Relaxed structures from a DFT study of SiH3F adsorbed on Si-terminated tetragonal WSi2(112)

They can include metastable forms and reference structures, such as a clean host or a free molecule. Learned potentials proposed many of the starting structures, and made any amorphous part.

A slab (FH3Si61W24), relaxed in rev-vdW-DF2 with the first 48 atoms held:
89
Lattice="12.8777 0 0 -3.2607 9.6582 0 0 0 25" pbc="T T F"
Si 3.079 3.092 6
Si 9.518 3.092 6
Si -0.154 6.311 6
Si 6.285 6.311 6
Si 3.051 9.531 6
Si 9.49 9.531 6
Si 5.51 2.3 6.67
Si 11.949 2.3 6.67
Si 2.276 5.519 6.67
Si 8.715 5.519 6.67
Si -0.957 8.739 6.67
Si 5.482 8.739 6.67
W 1.479 1.485 7.322
W 7.918 1.485 7.322
W 4.685 4.705 7.322
W 11.124 4.705 7.322
W 1.451 7.924 7.322
W 7.89 7.924 7.322
Si 3.887 0.671 7.973
Si 10.326 0.671 7.973
Si 0.654 3.89 7.973
Si 7.093 3.89 7.973
Si 3.86 7.109 7.973
Si 10.299 7.109 7.973
Si 3.085 3.098 8.643
Si 9.524 3.098 8.643
Si -0.148 6.317 8.643
Si 6.29 6.317 8.643
Si 3.057 9.537 8.643
Si 9.496 9.537 8.643
W 5.493 2.283 9.294
W 11.932 2.283 9.294
W 2.26 5.503 9.294
W 8.699 5.503 9.294
W -0.973 8.722 9.294
W 5.465 8.722 9.294
Si 1.462 1.468 9.946
Si 7.901 1.468 9.946
Si 4.668 4.688 9.946
Si 11.107 4.688 9.946
Si 1.435 7.907 9.946
Si 7.874 7.907 9.946
Si 3.893 0.676 10.616
Si 10.332 0.676 10.616
Si 0.66 3.896 10.616
Si 7.099 3.896 10.616
Si 3.866 7.115 10.616
Si 10.304 7.115 10.616
W 3.077 3.09 11.27
W 9.516 3.09 11.27
W -0.156 6.309 11.271
W 6.284 6.309 11.271
W 3.05 9.529 11.272
W 9.488 9.528 11.271
Si 5.505 2.299 11.881
Si 11.943 2.299 11.881
Si 2.27 5.519 11.881
Si 8.711 5.518 11.882
Si -0.961 8.737 11.882
Si 5.478 8.739 11.876
Si 1.463 1.456 12.762
Si 7.904 1.458 12.763
Si 4.67 4.675 12.762
Si 11.11 4.676 12.764
Si 1.437 7.896 12.768
Si 7.877 7.894 12.762
W 3.916 0.705 13.175
W 10.356 0.704 13.178
W 0.683 3.923 13.177
W 7.123 3.922 13.178
W 3.892 7.142 13.172
W 10.329 7.143 13.178
Si 3.086 3.053 13.886
Si 9.527 3.054 13.886
Si -0.144 6.276 13.887
Si 6.292 6.271 13.888
Si 3.06 9.493 13.883
Si 9.497 9.493 13.886
Si -0.74 2.224 14.388
Si 5.693 2.227 14.388
Si 2.471 5.441 14.387
Si 8.906 5.441 14.388
Si -0.778 8.672 14.391
Si 5.672 8.658 14.376
H 1.66 7.879 16.482
H 5.481 0.45 17.34
F 3.99 8.321 17.341
Si 2.414 8.642 17.515
H 2.016 8.214 18.883

A slab (FH3Si61W24), relaxed in rev-vdW-DF2 with the first 48 atoms held:
89
Lattice="12.8777 0 0 -3.2607 9.6582 0 0 0 25" pbc="T T F"
Si 3.079 3.092 6
Si 9.518 3.092 6
Si -0.154 6.311 6
Si 6.285 6.311 6
Si 3.051 9.531 6
Si 9.49 9.531 6
Si 5.51 2.3 6.67
Si 11.949 2.3 6.67
Si 2.276 5.519 6.67
Si 8.715 5.519 6.67
Si -0.957 8.739 6.67
Si 5.482 8.739 6.67
W 1.479 1.485 7.322
W 7.918 1.485 7.322
W 4.685 4.705 7.322
W 11.124 4.705 7.322
W 1.451 7.924 7.322
W 7.89 7.924 7.322
Si 3.887 0.671 7.973
Si 10.326 0.671 7.973
Si 0.654 3.89 7.973
Si 7.093 3.89 7.973
Si 3.86 7.109 7.973
Si 10.299 7.109 7.973
Si 3.085 3.098 8.643
Si 9.524 3.098 8.643
Si -0.148 6.317 8.643
Si 6.29 6.317 8.643
Si 3.057 9.537 8.643
Si 9.496 9.537 8.643
W 5.493 2.283 9.294
W 11.932 2.283 9.294
W 2.26 5.503 9.294
W 8.699 5.503 9.294
W -0.973 8.722 9.294
W 5.465 8.722 9.294
Si 1.462 1.468 9.946
Si 7.901 1.468 9.946
Si 4.668 4.688 9.946
Si 11.107 4.688 9.946
Si 1.435 7.907 9.946
Si 7.874 7.907 9.946
Si 3.893 0.676 10.616
Si 10.332 0.676 10.616
Si 0.66 3.896 10.616
Si 7.099 3.896 10.616
Si 3.866 7.115 10.616
Si 10.304 7.115 10.616
W 3.077 3.089 11.271
W 9.516 3.09 11.272
W -0.157 6.309 11.272
W 6.282 6.309 11.272
W 3.049 9.528 11.271
W 9.489 9.528 11.271
Si 5.504 2.299 11.88
Si 11.944 2.298 11.882
Si 2.271 5.518 11.881
Si 8.708 5.521 11.874
Si -0.962 8.738 11.88
Si 5.477 8.737 11.881
Si 1.466 1.456 12.761
Si 7.904 1.454 12.76
Si 4.671 4.675 12.763
Si 11.112 4.673 12.756
Si 1.438 7.893 12.762
Si 7.876 7.894 12.765
W 3.918 0.704 13.177
W 10.357 0.704 13.176
W 0.684 3.923 13.179
W 7.124 3.923 13.177
W 3.89 7.143 13.178
W 10.328 7.143 13.176
Si 9.527 3.043 13.89
Si 3.088 3.051 13.887
Si -0.148 6.269 13.89
Si 6.294 6.268 13.89
Si 3.06 9.489 13.888
Si 9.5 9.488 13.886
Si -0.724 2.208 14.389
Si 5.713 2.214 14.383
Si 2.478 5.435 14.386
Si 8.935 5.415 14.364
Si -0.75 8.651 14.384
Si 5.685 8.653 14.386
H 8.343 8.229 16.396
H -2.379 7.278 17.108
H 8.454 5.926 17.238
Si 9.029 7.3 17.339
F 8.765 7.838 18.839

A slab (FH3Si61W24), relaxed in rev-vdW-DF2 with the first 48 atoms held:
89
Lattice="12.8777 0 0 -3.2607 9.6582 0 0 0 25" pbc="T T F"
Si 3.079 3.092 6
Si 9.518 3.092 6
Si -0.154 6.311 6
Si 6.285 6.311 6
Si 3.051 9.531 6
Si 9.49 9.531 6
Si 5.51 2.3 6.67
Si 11.949 2.3 6.67
Si 2.276 5.519 6.67
Si 8.715 5.519 6.67
Si -0.957 8.739 6.67
Si 5.482 8.739 6.67
W 1.479 1.485 7.322
W 7.918 1.485 7.322
W 4.685 4.705 7.322
W 11.124 4.705 7.322
W 1.451 7.924 7.322
W 7.89 7.924 7.322
Si 3.887 0.671 7.973
Si 10.326 0.671 7.973
Si 0.654 3.89 7.973
Si 7.093 3.89 7.973
Si 3.86 7.109 7.973
Si 10.299 7.109 7.973
Si 3.085 3.098 8.643
Si 9.524 3.098 8.643
Si -0.148 6.317 8.643
Si 6.29 6.317 8.643
Si 3.057 9.537 8.643
Si 9.496 9.537 8.643
W 5.493 2.283 9.294
W 11.932 2.283 9.294
W 2.26 5.503 9.294
W 8.699 5.503 9.294
W -0.973 8.722 9.294
W 5.465 8.722 9.294
Si 1.462 1.468 9.946
Si 7.901 1.468 9.946
Si 4.668 4.688 9.946
Si 11.107 4.688 9.946
Si 1.435 7.907 9.946
Si 7.874 7.907 9.946
Si 3.893 0.676 10.616
Si 10.332 0.676 10.616
Si 0.66 3.896 10.616
Si 7.099 3.896 10.616
Si 3.866 7.115 10.616
Si 10.304 7.115 10.616
W 3.077 3.09 11.27
W 9.516 3.09 11.27
W -0.156 6.309 11.27
W 6.283 6.309 11.27
W 3.049 9.528 11.268
W 9.488 9.529 11.27
Si 5.504 2.3 11.879
Si 11.944 2.299 11.882
Si 2.271 5.519 11.881
Si 8.71 5.519 11.881
Si -0.962 8.738 11.88
Si 5.478 8.738 11.882
Si 1.464 1.456 12.763
Si 7.905 1.456 12.764
Si 4.671 4.675 12.762
Si 11.109 4.676 12.765
Si 1.437 7.894 12.767
Si 7.875 7.895 12.765
W 3.918 0.704 13.177
W 10.356 0.704 13.178
W 0.684 3.923 13.177
W 7.123 3.923 13.177
W 3.891 7.144 13.176
W 10.328 7.143 13.177
Si 3.087 3.05 13.886
Si 9.526 3.054 13.886
Si -0.144 6.274 13.886
Si 6.293 6.274 13.886
Si 3.062 9.493 13.879
Si 9.498 9.493 13.885
Si -0.741 2.224 14.389
Si 5.71 2.214 14.381
Si 2.479 5.431 14.386
Si 8.905 5.442 14.388
Si -0.769 8.663 14.385
Si 5.669 8.662 14.39
H 1.421 7.839 16.61
F 6.32 0.013 17.157
H 3.631 7.246 17.5
Si 2.499 8.208 17.57
H 1.964 8.308 18.955

A slab (FH3Si61W24), relaxed in rev-vdW-DF2 with the first 48 atoms held:
89
Lattice="12.8777 0 0 -3.2607 9.6582 0 0 0 25" pbc="T T F"
Si 3.079 3.092 6
Si 9.518 3.092 6
Si -0.154 6.311 6
Si 6.285 6.311 6
Si 3.051 9.531 6
Si 9.49 9.531 6
Si 5.51 2.3 6.67
Si 11.949 2.3 6.67
Si 2.276 5.519 6.67
Si 8.715 5.519 6.67
Si -0.957 8.739 6.67
Si 5.482 8.739 6.67
W 1.479 1.485 7.322
W 7.918 1.485 7.322
W 4.685 4.705 7.322
W 11.124 4.705 7.322
W 1.451 7.924 7.322
W 7.89 7.924 7.322
Si 3.887 0.671 7.973
Si 10.326 0.671 7.973
Si 0.654 3.89 7.973
Si 7.093 3.89 7.973
Si 3.86 7.109 7.973
Si 10.299 7.109 7.973
Si 3.085 3.098 8.643
Si 9.524 3.098 8.643
Si -0.148 6.317 8.643
Si 6.29 6.317 8.643
Si 3.057 9.537 8.643
Si 9.496 9.537 8.643
W 5.493 2.283 9.294
W 11.932 2.283 9.294
W 2.26 5.503 9.294
W 8.699 5.503 9.294
W -0.973 8.722 9.294
W 5.465 8.722 9.294
Si 1.462 1.468 9.946
Si 7.901 1.468 9.946
Si 4.668 4.688 9.946
Si 11.107 4.688 9.946
Si 1.435 7.907 9.946
Si 7.874 7.907 9.946
Si 3.893 0.676 10.616
Si 10.332 0.676 10.616
Si 0.66 3.896 10.616
Si 7.099 3.896 10.616
Si 3.866 7.115 10.616
Si 10.304 7.115 10.616
W 3.077 3.089 11.271
W 9.515 3.089 11.271
W -0.156 6.309 11.272
W 6.282 6.309 11.271
W 3.049 9.528 11.272
W 9.488 9.528 11.272
Si 5.504 2.299 11.88
Si 11.944 2.299 11.881
Si 2.272 5.517 11.882
Si 8.709 5.519 11.88
Si -0.964 8.741 11.874
Si 5.477 8.738 11.881
Si 1.465 1.455 12.765
Si 7.905 1.455 12.762
Si 4.672 4.675 12.761
Si 11.109 4.674 12.76
Si 1.44 7.892 12.756
Si 7.877 7.894 12.763
W 3.917 0.704 13.176
W 10.356 0.704 13.178
W 0.685 3.923 13.176
W 7.123 3.924 13.177
W 3.889 7.142 13.179
W 10.329 7.143 13.177
Si 3.089 3.05 13.886
Si 9.527 3.05 13.888
Si -0.146 6.263 13.889
Si 6.294 6.27 13.887
Si 3.058 9.488 13.89
Si 9.5 9.488 13.89
Si -0.728 2.215 14.387
Si 5.716 2.212 14.384
Si 2.481 5.428 14.389
Si 8.919 5.433 14.383
Si -0.738 8.635 14.364
Si 5.683 8.654 14.386
H 1.927 1.788 16.403
H 4.093 0.853 17.109
H -1.203 9.145 17.242
Si 2.624 0.864 17.344
F 2.36 1.4 18.844

A slab (FH3Si61W24), relaxed in rev-vdW-DF2 with the first 48 atoms held:
89
Lattice="12.8777 0 0 -3.2607 9.6582 0 0 0 25" pbc="T T F"
Si 3.079 3.092 6
Si 9.518 3.092 6
Si -0.154 6.311 6
Si 6.285 6.311 6
Si 3.051 9.531 6
Si 9.49 9.531 6
Si 5.51 2.3 6.67
Si 11.949 2.3 6.67
Si 2.276 5.519 6.67
Si 8.715 5.519 6.67
Si -0.957 8.739 6.67
Si 5.482 8.739 6.67
W 1.479 1.485 7.322
W 7.918 1.485 7.322
W 4.685 4.705 7.322
W 11.124 4.705 7.322
W 1.451 7.924 7.322
W 7.89 7.924 7.322
Si 3.887 0.671 7.973
Si 10.326 0.671 7.973
Si 0.654 3.89 7.973
Si 7.093 3.89 7.973
Si 3.86 7.109 7.973
Si 10.299 7.109 7.973
Si 3.085 3.098 8.643
Si 9.524 3.098 8.643
Si -0.148 6.317 8.643
Si 6.29 6.317 8.643
Si 3.057 9.537 8.643
Si 9.496 9.537 8.643
W 5.493 2.283 9.294
W 11.932 2.283 9.294
W 2.26 5.503 9.294
W 8.699 5.503 9.294
W -0.973 8.722 9.294
W 5.465 8.722 9.294
Si 1.462 1.468 9.946
Si 7.901 1.468 9.946
Si 4.668 4.688 9.946
Si 11.107 4.688 9.946
Si 1.435 7.907 9.946
Si 7.874 7.907 9.946
Si 3.893 0.676 10.616
Si 10.332 0.676 10.616
Si 0.66 3.896 10.616
Si 7.099 3.896 10.616
Si 3.866 7.115 10.616
Si 10.304 7.115 10.616
W 3.078 3.09 11.271
W 9.516 3.09 11.27
W -0.157 6.31 11.271
W 6.282 6.309 11.271
W 3.05 9.528 11.269
W 9.488 9.528 11.272
Si 5.506 2.298 11.882
Si 11.943 2.298 11.878
Si 2.271 5.52 11.875
Si 8.71 5.519 11.882
Si -0.962 8.738 11.883
Si 5.477 8.738 11.881
Si 1.465 1.457 12.766
Si 7.903 1.456 12.765
Si 4.673 4.676 12.758
Si 11.108 4.677 12.762
Si 1.436 7.896 12.765
Si 7.876 7.895 12.765
W 3.919 0.703 13.175
W 10.356 0.703 13.177
W 0.683 3.924 13.172
W 7.122 3.923 13.178
W 3.89 7.142 13.178
W 10.328 7.142 13.178
Si 3.087 3.053 13.886
Si 9.525 3.056 13.886
Si -0.147 6.272 13.889
Si 6.293 6.274 13.886
Si 3.061 9.494 13.885
Si 9.5 9.495 13.889
Si -0.754 2.235 14.379
Si 5.692 2.226 14.391
Si 2.463 5.441 14.373
Si 8.9 5.446 14.389
Si -0.766 8.662 14.391
Si 5.673 8.661 14.388
H 2.052 1.834 16.449
F 1.6 4.173 17.276
Si 1.428 2.591 17.57
H -0.026 2.291 17.672
H 2.122 2.301 18.854
